Relaxed surfaces of Sb4Te3 (R-3m)

Miller indices refer to the conventional cell with roughly a = 4.3 Å, c = 43.6 Å. A slab's termination, or an adsorbate's site, needn't be the most stable one. Unless it was free, the lattice is the bulk crystal's, which may come from another functional.

A (0001) slab (4 Sb and 3 Te atoms), relaxed in r2SCAN+D4 with the first 3 atoms held:
7
Lattice="4.3033 0 0 -2.1516 3.7267 0 0 0 25.7744" pbc="T T F"
Te 2.152 1.242 10.795
Sb 0 0 12.76
Te 0 2.484 14.45
Te 0 0 7.14
Sb 0 2.484 8.811
Sb 2.152 1.242 17.095
Sb 0 0 18.625

A (1 1 -2 12) slab (24 Sb and 18 Te atoms), relaxed in r2SCAN+D4:
42
Lattice="7.4535 0 0 2.4845 16.5645 0 0 0 25.1076" pbc="T T F"
Sb 4.904 9.676 7.507
Sb 6.223 13.786 7.649
Te 5.992 7.088 7.847
Te 4.786 2.344 7.928
Te 7.321 11.062 8.014
Sb 8.583 15.184 8.314
Sb 7.176 3.569 8.872
Sb 8.547 8.275 9.03
Sb 2.477 12.947 9.392
Te 1.138 1.159 9.548
Te 2.448 5.505 9.86
Te 3.647 9.723 10.083
Sb 4.948 14.213 10.187
Sb 3.564 2.533 10.426
Sb 4.933 7.09 10.773
Sb 6.206 11.834 11.251
Te 6.213 4.234 11.463
Te 7.403 16.558 11.514
Te 7.494 8.548 11.626
Sb 8.682 13.16 11.981
Sb 7.261 1.457 12.541
Sb 1.435 5.96 12.566
Sb 2.498 10.821 13.127
Te 3.687 15.433 13.482
Te 2.483 3.182 13.645
Te 3.778 7.423 13.594
Sb 4.974 12.147 13.856
Sb 3.763 0.327 14.334
Sb 5.132 4.884 14.681
Sb 6.232 9.768 14.92
Te 7.533 14.258 15.025
Te 6.248 1.911 15.248
Te 7.558 6.258 15.56
Sb 8.704 11.034 15.715
Sb 2.633 15.706 16.078
Sb 1.52 3.847 16.235
Sb 2.597 8.797 16.793
Te 3.86 12.919 17.094
Te 3.91 5.073 17.179
Te 2.704 0.328 17.26
Sb 4.957 10.195 17.458
Sb 6.277 14.306 17.601

A (21-37) slab (32 Sb and 24 Te atoms), relaxed in r2SCAN+D4:
56
Lattice="11.3854 0 0 -5.6927 14.5298 0 0 0 24.0603" pbc="T T F"
Te 5.645 9.397 7.048
Te 9.931 2.253 7.201
Sb 7.498 0.764 7.275
Sb 3.202 6.761 7.431
Sb -3.478 11.107 7.404
Te -0.67 13.012 7.357
Sb 0.94 5.004 7.515
Te 1.701 9.229 8.266
Sb 3.509 0.63 8.558
Te 5.793 2.579 8.57
Sb 3.92 10.978 8.559
Te -4.829 13.276 8.634
Sb 8.21 5.202 8.809
Sb -0.822 6.886 8.766
Sb 0.103 11.665 9.715
Sb 10.662 1.74 9.84
Te 1.715 3.321 9.769
Te -2.425 10.078 9.881
Te 2.475 13.977 9.872
Sb 4.102 5.861 9.976
Sb 6.609 7.316 10.01
Te 8.9 3.655 11.174
Te -1.594 14.262 11.241
Sb 6.624 1.499 11.329
Te 4.83 10.35 11.253
Sb -4.203 12.11 11.309
Sb 0.055 6.154 11.381
Sb 2.463 7.772 11.4
Sb 7.296 6.439 12.66
Sb -1.682 8.057 12.679
Sb 3.135 12.712 12.732
Sb 2.577 2.101 12.751
Te 4.928 3.861 12.807
Te 5.66 14.479 12.819
Te 0.859 10.556 12.886
Sb 3.149 6.895 14.05
Sb 5.657 8.35 14.084
Te 7.284 0.234 14.188
Te 0.798 4.134 14.179
Sb -0.903 12.471 14.221
Sb 9.656 2.546 14.345
Te -3.342 10.89 14.292
Sb -0.804 7.325 15.294
Sb 1.549 9.009 15.252
Te 3.202 0.935 15.426
Sb 5.839 3.233 15.501
Te 3.966 11.632 15.49
Sb -5.136 13.581 15.503
Te 8.058 4.982 15.794
Sb -2.566 9.207 16.545
Sb 6.557 7.45 16.629
Te 10.429 1.199 16.703
Sb 1.851 3.105 16.656
Sb 2.261 13.447 16.785
Te -0.172 11.958 16.859
Te 4.114 4.814 17.012

A (21-37) slab (48 Sb and 36 Te atoms), relaxed in r2SCAN+D4:
84
Lattice="11.3854 0 0 -5.6927 14.5298 0 0 0 29.5485" pbc="T T F"
Te 5.735 9.312 7.061
Te -0.721 13.103 7.086
Te 9.913 2.36 7.21
Sb 7.489 0.785 7.284
Sb -3.379 11.062 7.323
Sb 0.918 5.057 7.509
Sb 3.229 6.784 7.544
Te 1.748 9.229 8.261
Te -4.818 13.251 8.34
Sb 3.506 0.61 8.39
Te 5.74 2.626 8.475
Sb 3.997 10.984 8.457
Sb 8.209 5.234 8.879
Sb -0.797 6.895 8.904
Sb 0.097 11.776 9.624
Te 1.694 3.41 9.737
Sb 10.684 1.784 9.805
Te 2.499 13.987 9.78
Te -2.361 10.116 9.851
Sb 4.107 5.88 10.1
Sb 6.628 7.315 10.151
Te -1.605 14.23 11.088
Te 8.892 3.643 11.211
Te 4.848 10.403 11.175
Sb -4.128 12.206 11.153
Sb 6.607 1.545 11.32
Sb 0.093 6.119 11.51
Sb 2.467 7.795 11.523
Te 0.748 10.767 12.496
Sb 3.124 12.539 12.611
Sb 2.505 1.997 12.734
Sb 7.333 6.462 12.794
Sb -1.611 8.041 12.847
Te -5.655 14.471 12.773
Te 4.939 3.684 12.892
Te -3.307 11.102 13.885
Sb -0.851 12.737 14.013
Te 7.339 0.292 14.091
Sb 3.272 6.779 14.092
Sb 5.672 8.409 14.125
Sb 9.833 2.291 14.268
Te 0.923 3.994 14.284
Te 3.957 11.491 15.265
Sb -4.954 13.194 15.28
Sb -0.793 7.077 15.423
Te 3.233 0.664 15.458
Sb 5.73 2.748 15.535
Sb 1.608 8.706 15.457
Te 8.186 4.384 15.663
Sb 6.49 7.445 16.701
Te -0.059 11.802 16.656
Te 10.535 1.014 16.776
Sb -2.453 9.023 16.754
Sb 2.374 13.489 16.814
Sb 1.756 2.946 16.938
Te 4.131 4.719 17.052
Sb 2.412 7.691 18.026
Sb 4.786 9.366 18.039
Sb -1.727 13.941 18.228
Te -4.012 11.843 18.338
Sb 9.007 3.28 18.395
Te 0.031 5.083 18.374
Te 6.485 1.256 18.46
Sb -1.749 8.171 19.398
Sb 0.772 9.605 19.448
Te 7.241 5.369 19.697
Sb 5.58 13.702 19.744
Te 2.381 1.498 19.768
Te 3.186 12.075 19.812
Sb 4.783 3.71 19.924
Sb 5.677 8.59 20.645
Sb -3.329 10.251 20.67
Sb 0.882 4.501 21.091
Te -0.861 12.859 21.074
Sb 7.066 0.346 21.158
Te 9.697 2.235 21.208
Te 3.131 6.257 21.287
Sb 1.65 8.702 22.004
Sb 3.962 10.429 22.039
Sb 8.258 4.423 22.226
Sb 3.083 0.171 22.264
Te -5.033 13.125 22.338
Te 5.6 2.382 22.462
Te -0.856 6.174 22.487

A (10-14) slab (32 Sb and 24 Te atoms), relaxed in r2SCAN+D4 with the first 22 atoms held:
56
Lattice="8.6066 0 0 0 15.0001 0 0 0 28.3453" pbc="T T F"
Sb 2.152 2.265 11.699
Sb 6.455 2.265 11.699
Te 0 4.272 12.311
Te 4.303 4.272 12.311
Sb 2.152 7.192 12.602
Sb 6.455 7.192 12.602
Sb 0 9.043 13.269
Sb 4.303 9.043 13.269
Te 2.152 11.963 13.561
Te 6.455 11.963 13.561
Sb 0 13.97 14.173
Sb 4.303 13.97 14.173
Te 2.152 1.235 14.694
Te 6.455 1.235 14.694
Sb 0 3.5 15.215
Sb 4.303 3.5 15.215
Te 2.152 5.506 15.827
Te 6.455 5.506 15.827
Sb 0 8.426 16.119
Sb 4.303 8.426 16.119
Sb 2.152 10.277 16.786
Sb 6.455 10.277 16.786
Sb 0 11.689 7.331
Te 2.125 13.48 7.586
Te 6.482 13.48 7.586
Sb 0 0.641 8.238
Sb 4.303 1.022 8.329
Te 2.132 2.805 8.689
Te 6.475 2.805 8.689
Sb 0 5.602 9.443
Sb 4.303 5.525 9.464
Sb 2.169 7.45 9.772
Sb 6.438 7.45 9.772
Te 4.303 10.631 10.035
Te 0 10.622 10.054
Sb 2.247 12.547 10.612
Sb 6.359 12.547 10.612
Te 0 14.996 11.139
Te 4.303 14.952 11.173
Te 4.303 13.125 17.365
Te 0 13.139 17.455
Sb 2.116 0.304 17.857
Sb 6.491 0.304 17.857
Te 0 2.517 18.061
Te 4.303 2.507 18.278
Sb 2.142 5.097 18.712
Sb 6.465 5.097 18.712
Te 0 6.918 19.348
Te 4.303 6.885 19.377
Sb 2.176 9.95 19.604
Sb 6.431 9.95 19.604
Sb 4.303 11.901 19.993
Sb 0 11.808 20.064
Te 2.092 14.914 20.676
Te 6.514 14.914 20.676
Sb 4.303 1.564 21.083

A (2 1 -3 10) slab (64 Sb and 48 Te atoms), relaxed in r2SCAN+D4:
112
Lattice="15.0001 0 0 -2.4691 22.6365 0 0 0 24.9754" pbc="T T F"
Te 12.397 22.392 7.229
Te 10.654 4.401 7.294
Te 9.515 15.717 7.257
Sb 12.647 2.281 7.426
Sb 11.334 13.622 7.541
Sb 7.883 6.778 7.993
Sb 6.484 17.929 7.99
Te 1.493 22.005 8.103
Sb 1.995 1.438 8.242
Sb 5.761 8.737 8.217
Te 2.714 10.801 8.225
Sb 4.469 19.962 8.26
Te -0.302 3.982 8.445
Sb 0.976 13.148 8.36
Te 10.156 8.427 8.484
Te 8.81 19.648 8.519
Sb 12.137 6.362 8.569
Te -1.487 15.459 8.588
Sb 10.926 17.725 8.663
Te 2.872 15.124 9.054
Te 4.258 3.752 9.312
Sb 7.504 10.75 9.258
Sb 6.259 21.973 9.28
Sb 5.562 12.884 9.523
Sb 6.787 1.492 9.56
Sb 2.5 5.913 9.657
Sb 0.931 17.196 9.748
Sb 11.33 21.613 9.706
Sb 12.925 10.621 9.928
Te 11.921 1.266 9.988
Te -0.136 8.217 10.085
Te 10.724 12.697 10.104
Te -1.365 19.475 10.095
Sb 8.89 3.325 10.444
Sb 7.68 14.65 10.457
Sb 7.188 5.673 10.565
Sb 5.951 16.962 10.62
Te 4.405 7.845 10.661
Te 3.097 19.081 10.693
Sb 0.975 21.212 10.744
Sb 2.308 10.035 10.849
Te -0.007 12.347 10.912
Te 1.201 0.897 10.996
Sb 14.02 3.24 11.131
Sb 12.655 14.761 11.199
Te 11.845 5.385 11.306
Te 10.618 16.829 11.404
Sb 9.057 7.506 11.798
Sb 7.829 18.834 11.791
Sb 7.214 9.744 11.922
Te 5.6 0.586 12.015
Sb 5.958 21.044 11.956
Sb 3.488 2.682 12.108
Te 4.438 11.955 12.091
Te 1.243 5.04 12.404
Sb 2.436 14.141 12.441
Sb 13.799 7.263 12.534
Te -0.008 16.364 12.571
Te 11.796 9.449 12.885
Sb 12.746 18.723 12.867
Sb 10.276 0.36 13.019
Te 10.635 20.819 12.96
Sb 9.021 11.661 13.053
Sb 8.406 2.571 13.184
Sb 7.178 13.899 13.178
Te 5.617 4.576 13.571
Te 4.389 16.019 13.669
Sb 3.58 6.643 13.776
Sb 2.215 18.164 13.845
Te 0.034 20.507 13.979
Te 1.241 9.057 14.064
Sb -1.074 11.369 14.127
Sb 0.26 0.192 14.232
Te 13.137 2.324 14.282
Te 11.83 13.56 14.315
Sb 10.283 4.442 14.356
Sb 9.047 15.731 14.411
Sb 8.555 6.754 14.519
Sb 7.344 18.079 14.532
Te 2.599 1.929 14.88
Te 5.511 8.708 14.872
Te 1.371 13.187 14.891
Sb 3.31 10.784 15.048
Te 4.314 20.139 14.987
Sb 0.303 4.209 15.228
Sb -1.266 15.491 15.319
Sb 2.435 22.428 15.269
Sb 9.448 19.912 15.415
Sb 10.673 8.52 15.452
Sb 8.73 10.655 15.718
Te 11.977 17.653 15.664
Sb 7.507 22.068 15.695
Te 13.363 6.28 15.921
Sb 5.309 3.68 16.312
Te 2.721 5.945 16.387
Sb 4.097 15.043 16.407
Te 7.424 1.757 16.456
Te 6.079 12.978 16.491
Te 1.537 17.422 16.531
Sb 0.259 8.257 16.616
Sb 11.766 1.442 16.716
Sb -0.761 19.966 16.734
Te 13.521 10.603 16.751
Sb 10.473 12.667 16.759
Te 12.273 22.036 16.873
Sb 9.75 3.475 16.985
Sb 8.352 14.627 16.982
Sb 4.901 7.782 17.434
Sb 3.588 19.124 17.549
Te 6.719 5.687 17.719
Te 5.581 17.004 17.681
Te 1.368 21.649 17.747

A (2 1 -3 10) slab (64 Sb and 48 Te atoms), relaxed in r2SCAN+D4:
112
Lattice="15.0001 0 0 -2.4691 22.6365 0 0 0 24.9754" pbc="T T F"
Te 9.536 15.737 7.247
Te 12.396 22.387 7.234
Te 10.659 4.399 7.261
Sb 12.685 2.297 7.393
Sb 11.39 13.682 7.541
Sb 7.867 6.765 8.003
Sb 6.486 17.949 7.997
Te 1.495 21.998 8.124
Sb 2.006 1.434 8.213
Sb 5.757 8.735 8.221
Te 2.718 10.822 8.235
Sb 4.48 19.988 8.224
Te -0.286 3.985 8.414
Sb 0.996 13.177 8.382
Sb 12.141 6.343 8.546
Te 10.144 8.402 8.491
Te 8.817 19.661 8.525
Te -1.472 15.486 8.606
Sb 10.932 17.75 8.672
Te 2.888 15.142 9.117
Te 4.265 3.767 9.277
Sb 7.49 10.743 9.275
Sb 6.254 21.974 9.278
Sb 6.783 1.491 9.54
Sb 5.556 12.885 9.533
Sb 2.512 5.908 9.646
Sb 11.336 21.617 9.721
Sb 0.963 17.239 9.785
Sb 12.939 10.629 9.932
Te 11.945 1.29 9.982
Te -0.127 8.219 10.066
Te 10.737 12.704 10.088
Te -1.355 19.475 10.115
Sb 8.88 3.323 10.437
Sb 7.673 14.658 10.453
Sb 7.175 5.665 10.58
Sb 5.949 16.974 10.627
Te 4.398 7.851 10.672
Te 3.105 19.097 10.716
Sb 0.989 21.229 10.79
Sb 2.293 10.041 10.854
Te -0.008 12.357 10.928
Te 1.197 0.899 10.99
Sb 14.027 3.191 11.133
Sb 12.641 14.763 11.216
Te 11.857 5.367 11.286
Te 10.61 16.833 11.4
Sb 9.046 7.499 11.801
Sb 7.827 18.84 11.798
Sb 7.208 9.739 11.94
Te 5.601 0.592 12.011
Sb 5.954 21.048 11.964
Sb 3.472 2.676 12.108
Te 4.428 11.958 12.106
Te 1.256 5.04 12.38
Sb 13.797 7.247 12.506
Sb 2.437 14.157 12.469
Te -0.021 16.364 12.596
Te 11.807 9.447 12.869
Sb 12.763 18.728 12.867
Sb 10.281 0.356 13.011
Sb 9.027 11.665 13.035
Te 10.634 20.813 12.965
Sb 8.408 2.564 13.177
Sb 7.188 13.906 13.175
Te 5.624 4.572 13.575
Te 4.378 16.037 13.69
Sb 3.594 6.642 13.76
Sb 2.208 18.213 13.842
Te 1.242 9.047 14.047
Te 0.038 20.505 13.986
Sb -1.059 11.363 14.122
Sb 0.246 0.176 14.186
Te 13.129 2.307 14.259
Sb 10.285 4.431 14.348
Te 11.837 13.554 14.303
Sb 9.06 15.739 14.395
Sb 8.561 6.746 14.522
Sb 7.355 18.082 14.538
Te 2.589 1.93 14.86
Te 5.497 8.7 14.887
Te 1.361 13.185 14.91
Sb 3.296 10.775 15.044
Te 4.29 20.114 14.994
Sb 0.271 4.166 15.19
Sb -1.277 15.496 15.329
Sb 2.43 22.424 15.254
Sb 10.679 8.519 15.443
Sb 9.452 19.913 15.435
Sb 8.744 10.661 15.701
Te 11.97 17.637 15.699
Sb 7.512 22.067 15.697
Te 13.346 6.263 15.858
Sb 5.302 3.655 16.304
Te 2.706 5.918 16.37
Sb 4.093 15.061 16.429
Te 7.418 1.743 16.451
Te 6.09 13.002 16.485
Sb 0.239 8.227 16.593
Te 1.521 17.42 16.562
Te 13.517 10.583 16.74
Sb 11.754 1.416 16.752
Sb 10.478 12.669 16.754
Sb -0.771 19.97 16.762
Te 12.27 22.043 16.851
Sb 9.749 3.456 16.979
Sb 8.368 14.639 16.973
Sb 4.845 7.722 17.435
Sb 3.549 19.107 17.582
Te 6.699 5.667 17.728
Te 5.575 17.005 17.715
Te 1.37 21.654 17.742

A (1 0 -1 31) slab (36 Sb and 27 Te atoms), relaxed in r2SCAN+D4 with the first 37 atoms held:
63
Lattice="4.3033 0 0 -2.1516 41.0281 0 0 0 29.7121" pbc="T T F"
Sb 0 25.716 11.501
Sb 0 30.906 11.783
Sb 0 14.888 12.155
Te 0 9.546 12.285
Te 0 20.135 12.282
Te 2.152 39.986 12.287
Sb 0 4.205 12.415
Sb 2.152 29.214 12.787
Sb 2.152 34.404 13.069
Sb 2.152 18.386 13.441
Te 2.152 2.455 13.573
Te 2.152 13.044 13.57
Te 2.152 23.633 13.568
Sb 2.152 7.703 13.7
Sb 0 32.712 14.072
Sb 0 37.902 14.354
Sb 0 21.884 14.726
Te 0 5.953 14.859
Te 0 16.542 14.856
Te 0 27.131 14.854
Sb 0 11.201 14.986
Sb 2.152 36.21 15.358
Sb 0 0.372 15.64
Sb 2.152 25.382 16.012
Te 2.152 9.451 16.144
Te 2.152 20.04 16.142
Te 2.152 30.629 16.139
Sb 2.152 14.699 16.271
Sb 0 39.708 16.643
Sb 2.152 3.87 16.926
Sb 0 28.88 17.298
Te 0 12.949 17.43
Te 0 23.538 17.427
Te 0 34.127 17.425
Sb 0 18.197 17.557
Sb 0 2.178 17.929
Sb 0 7.368 18.211
Te 0 6.222 7.226
Te 2.152 9.769 8.357
Sb 2.152 4.433 8.545
Sb 0 8.006 9.424
Sb 0 23.78 9.425
Te 0 13.158 9.718
Te 0 2.633 9.767
Sb 2.152 27.405 10.509
Sb 2.152 22.313 10.63
Te 2.152 6.083 10.922
Sb 2.152 11.408 10.854
Te 2.152 16.641 11.01
Sb 2.152 0.629 11.348
Sb 2.152 32.455 18.364
Te 2.152 16.444 18.702
Te 2.152 27.002 18.79
Sb 2.152 21.676 18.858
Sb 2.152 10.771 19.082
Sb 2.152 5.679 19.203
Te 0 30.452 19.945
Te 0 19.927 19.994
Sb 0 9.305 20.287
Sb 0 25.078 20.288
Sb 2.152 28.651 21.167
Te 2.152 23.316 21.355
Te 0 26.863 22.486

A (12-35) slab (32 Sb and 24 Te atoms), relaxed in r2SCAN+D4:
56
Lattice="11.3854 0 0 -0.8132 14.3465 0 0 0 25.217" pbc="T T F"
Sb 1.441 1.38 7.485
Sb 10.689 4.849 7.637
Te 8.034 9.669 7.586
Te 3.876 2.667 7.795
Te 5.542 13.525 7.795
Sb 1.686 6.442 8.047
Sb 8.467 0.919 8.61
Te 4.119 9.634 8.775
Sb 10.317 10.655 8.819
Sb 6.668 4.657 8.942
Te 1.372 13.458 9.031
Sb 6.39 11.186 9.427
Te 11.233 2.675 9.493
Sb 9.043 6.257 9.488
Te 0.518 8.395 9.749
Sb 4.604 0.608 9.827
Sb 2.529 4.812 10.288
Te 8.741 13.239 10.502
Te 7.122 2.407 10.654
Sb 4.986 6.309 10.666
Sb 2.661 10.739 10.913
Sb 0.713 0.448 11.541
Te 7.358 9.078 11.565
Sb 9.721 10.581 11.689
Sb 9.853 4.698 11.757
Te 4.732 12.621 11.816
Te 3.155 2.072 12.238
Sb 0.881 6.198 12.267
Sb 5.625 4.691 12.95
Te 3.351 8.818 12.979
Te 0.961 12.615 13.401
Sb 8.17 0.308 13.528
Sb 8.038 6.191 13.46
Te 10.533 1.811 13.652
Sb 5.793 10.441 13.677
Sb 3.845 0.15 14.304
Sb 1.52 4.58 14.551
Te 10.769 8.482 14.563
Te 8.337 11.997 14.715
Sb 3.977 6.077 14.929
Sb 1.902 10.281 15.39
Te 5.988 2.494 15.469
Sb 8.849 4.633 15.729
Te 6.659 8.214 15.724
Sb -0.697 14.05 15.79
Te 4.321 11.778 16.186
Sb -0.162 6.232 16.275
Sb 7.574 0.234 16.398
Te 2.387 1.255 16.442
Sb 9.424 9.97 16.607
Sb 4.82 4.447 17.17
Te 2.63 8.222 17.422
Te 0.151 11.71 17.422
Te 9.857 1.22 17.631
Sb 7.202 6.04 17.58
Sb 5.065 9.509 17.732

A (12-35) slab (48 Sb and 36 Te atoms), relaxed in r2SCAN+D4:
84
Lattice="11.3854 0 0 -0.8132 14.3465 0 0 0 30.7754" pbc="T T F"
Sb 1.532 1.556 7.353
Te 3.972 2.822 7.728
Sb 10.703 5.078 7.686
Te 5.534 13.535 7.665
Te 8.261 9.828 7.77
Sb 1.732 6.579 8.212
Sb 8.497 0.874 8.449
Te 4.192 9.584 8.786
Sb 6.709 4.866 8.927
Te 1.395 13.602 8.856
Sb 10.444 10.722 9.229
Te -0.092 2.791 9.384
Sb 6.415 11.249 9.478
Sb 4.66 0.696 9.692
Sb 9.064 6.375 9.652
Te 0.55 8.36 10.075
Sb 2.58 4.756 10.333
Te 8.817 13.362 10.303
Te 7.185 2.456 10.491
Sb 5.043 6.228 10.865
Sb 2.648 10.574 10.891
Sb 0.856 0.577 11.409
Te 7.249 9.179 11.645
Sb 9.882 4.658 11.806
Te 4.693 12.775 11.822
Te 3.263 2.029 12.173
Sb 9.582 10.682 12.179
Sb 0.972 6.019 12.419
Sb 8.149 0.318 12.837
Sb 5.777 4.48 13.033
Te 3.323 8.831 13.075
Te 0.771 12.61 13.283
Te 10.555 1.818 13.562
Sb 8.13 6.048 13.662
Sb 5.679 10.494 13.825
Sb 3.231 14.232 14.151
Te 10.565 8.732 14.3
Sb 1.681 4.193 14.512
Te 8.105 12.376 14.643
Te 6.51 1.548 14.948
Sb 4.093 5.719 15.03
Sb 1.532 10.302 15.197
Sb -0.719 14.012 15.579
Sb 8.919 4.248 15.745
Te 6.502 8.419 15.828
Te 4.094 11.938 16.133
Sb -0.054 5.774 16.264
Te 2.447 1.235 16.475
Sb 8.968 10.082 16.625
Sb 6.519 13.819 16.951
Sb 4.882 3.919 17.113
Te 2.457 8.15 17.213
Te 0.042 11.704 17.493
Te 9.689 1.136 17.7
Sb 7.234 5.487 17.742
Sb 4.863 9.649 17.938
Sb 0.655 3.948 18.356
Te 9.749 7.938 18.603
Sb 2.616 13.632 18.597
Sb 3.13 5.31 18.97
Te 7.506 11.538 18.953
Te 5.763 0.788 19.13
Sb 0.77 9.39 19.367
Sb 7.969 3.739 19.91
Sb 9.551 13.74 19.884
Te 5.827 7.511 20.284
Sb 10.432 5.211 20.442
Te 3.382 10.951 20.473
Te 1.077 1.607 20.7
Sb 3.947 3.592 21.123
Sb 8.352 9.271 21.083
Sb 5.784 13.065 21.297
Te 1.718 7.176 21.391
Sb 1.755 13.592 21.547
Sb 6.303 5.101 21.848
Te -0.582 10.712 21.919
Te 8.82 0.383 21.99
Sb 4.515 9.093 22.326
Sb -0.105 3.389 22.564
Te 4.75 0.139 23.005
Te 9.04 7.145 23.048
Sb 2.309 4.89 23.09
Te 6.665 10.779 23.11
Sb 0.094 8.411 23.423

A (20-25) slab (24 Sb and 18 Te atoms), relaxed in r2SCAN+D4 with the first 16 atoms held:
42
Lattice="4.3033 0 0 -2.1516 28.9797 0 0 0 25.0237" pbc="T T F"
Te 0 18.992 10.603
Te 2.152 0.799 10.78
Te 2.152 11.585 10.957
Sb 2.152 21.855 11.247
Sb 0 2.984 11.572
Sb 0 13.503 11.808
Sb 0 23.611 12.133
Te 2.152 4.901 12.423
Te 2.152 15.688 12.6
Te 2.152 26.475 12.777
Sb 0 7.765 13.067
Sb 0 17.873 13.393
Sb 0 28.392 13.628
Sb 2.152 9.521 13.953
Te 2.152 19.791 14.244
Te 0 1.598 14.42
Te 2.152 28.839 7.156
Te -0.001 10.618 7.345
Sb 2.153 1.866 7.996
Sb 0 20.455 8.079
Sb 2.15 12.322 8.16
Sb 2.151 22.381 8.461
Te 0.001 25.495 8.826
Te 0.001 3.898 8.883
Te 0.001 14.813 9.257
Sb 2.152 27.308 9.513
Sb 2.15 6.542 9.697
Sb 2.152 16.947 9.802
Sb -0.002 8.351 10.286
Te 0 12.305 14.875
Sb 0.001 23.075 14.928
Sb 2.152 4.079 15.294
Sb 2.151 25.006 15.307
Sb 2.152 14.412 15.466
Te 0 5.878 15.951
Te -0.001 16.552 15.984
Sb 2.152 8.968 16.736
Te 0 27.73 16.881
Sb 2.152 18.991 17.042
Sb -0.001 0.605 17.222
Sb 0 10.844 17.314
Te 0 20.652 17.93

A (20-25) slab (24 Sb and 18 Te atoms), relaxed in r2SCAN+D4 with the first 16 atoms held:
42
Lattice="4.3033 0 0 -2.1516 28.9797 0 0 0 25.0237" pbc="T T F"
Te 0 18.992 10.603
Te 2.152 0.799 10.78
Te 2.152 11.585 10.957
Sb 2.152 21.855 11.247
Sb 0 2.984 11.572
Sb 0 13.503 11.808
Sb 0 23.611 12.133
Te 2.152 4.901 12.423
Te 2.152 15.688 12.6
Te 2.152 26.475 12.777
Sb 0 7.765 13.067
Sb 0 17.873 13.393
Sb 0 28.392 13.628
Sb 2.152 9.521 13.953
Te 2.152 19.791 14.244
Te 0 1.598 14.42
Te 2.152 28.823 7.17
Te 0 10.634 7.32
Sb 2.152 1.845 7.982
Sb 0 20.439 8.069
Sb 2.152 12.325 8.155
Sb 2.152 22.361 8.459
Te 0 3.878 8.888
Te 0 25.498 8.864
Te 0 14.816 9.254
Sb 2.152 27.311 9.545
Sb 2.152 6.535 9.728
Sb 2.152 16.947 9.805
Sb 0 8.361 10.297
Te 0 12.31 14.877
Sb 0 23.095 14.933
Sb 2.152 4.053 15.338
Sb 2.152 25.024 15.317
Sb 2.152 14.411 15.472
Te 0 5.831 16.023
Te 0 16.551 15.983
Sb 2.152 8.963 16.733
Sb 2.152 18.995 17.041
Te 0 27.891 17.007
Sb 0 0.783 17.221
Sb 0 10.838 17.313
Te 0 20.663 17.92

A (1 0 -1 28) slab (32 Sb and 24 Te atoms), relaxed in r2SCAN+D4 with the first 28 atoms held:
56
Lattice="4.3033 0 0 0 37.5522 0 0 0 29.0105" pbc="T T F"
Te 0 36.906 12.038
Sb 0 26.124 12.168
Sb 0 4.594 12.345
Te 0 9.937 12.398
Sb 0 15.28 12.452
Sb 0 31.302 12.628
Te 0 20.52 12.758
Te 2.152 2.806 13.443
Sb 2.152 29.576 13.573
Sb 2.152 8.046 13.75
Te 2.152 13.389 13.803
Sb 2.152 18.732 13.856
Sb 2.152 34.754 14.033
Te 2.152 23.971 14.163
Te 0 6.258 14.848
Sb 0 33.028 14.978
Sb 0 11.498 15.154
Te 0 16.841 15.208
Sb 0 22.184 15.261
Sb 0 0.653 15.437
Te 0 27.423 15.568
Te 2.152 9.71 16.252
Sb 2.152 36.48 16.382
Sb 2.152 14.95 16.559
Te 2.152 20.293 16.612
Sb 2.152 25.635 16.665
Sb 2.152 4.105 16.842
Te 2.152 30.875 16.972
Te 0 6.767 7.213
Sb 2.152 4.922 8.433
Te 2.152 10.269 8.495
Sb 2.152 20.967 8.778
Sb 0 8.456 9.491
Te 0 3.137 9.672
Sb 0 24.501 9.806
Sb 0 19.404 9.852
Te 0 13.637 9.959
Te 2.152 6.484 10.924
Sb 2.152 22.895 10.891
Sb 2.152 11.842 11.033
Sb 2.152 1.051 11.154
Sb 2.152 27.853 11.223
Te 2.152 17.039 11.351
Te 0 13.191 17.66
Sb 0 2.389 17.783
Sb 0 7.499 17.777
Sb 0 29.174 17.85
Sb 0 18.377 17.987
Te 0 23.709 18.091
Sb 2.152 5.982 18.965
Te 2.152 16.609 19.061
Te 2.152 27.1 19.352
Sb 2.152 21.736 19.524
Te 0 19.943 20.532
Sb 0 25.271 20.535
Te 2.152 23.441 21.785

A (1 0 -1 19) slab (24 Sb and 18 Te atoms), relaxed in r2SCAN+D4 with the first 16 atoms held:
42
Lattice="4.3033 0 0 -2.1516 27.5209 0 0 0 27.5769" pbc="T T F"
Sb 2.152 13.616 11.784
Sb 0 6.268 11.959
Sb 0 26.225 12.495
Te 2.152 4.333 12.771
Te 0 11.54 12.83
Te 2.152 18.747 12.89
Sb 2.152 24.376 13.165
Sb 0 16.812 13.701
Sb 2.152 9.464 13.876
Sb 0 1.901 14.412
Te 0 7.53 14.687
Te 2.152 14.736 14.747
Te 0 21.943 14.806
Sb 2.152 0.051 15.081
Sb 2.152 20.008 15.617
Sb 0 12.661 15.793
Te -0.003 9.146 7.233
Sb 2.15 7.155 8.157
Te 2.151 12.424 9.014
Sb 0 19.779 9.003
Te 0.002 5.204 9.145
Sb -0.002 10.508 9.731
Sb 2.151 18.062 9.874
Sb 2.153 2.856 10.271
Sb 2.152 23.14 10.566
Te 0.001 1.012 10.856
Te 2.15 8.328 10.862
Te 0 15.517 10.957
Sb 0 21.375 11.368
Sb 2.152 4.901 16.209
Te 2.152 10.76 16.62
Te 0.001 17.949 16.714
Te 2.151 25.264 16.721
Sb 0 3.136 17.011
Sb -0.001 23.42 17.306
Sb 0.001 8.214 17.703
Sb 2.153 15.768 17.846
Te 2.15 21.073 18.432
Sb 2.152 6.497 18.574
Te 0.001 13.852 18.563
Sb 0.001 19.121 19.419
Te 2.155 17.131 20.343
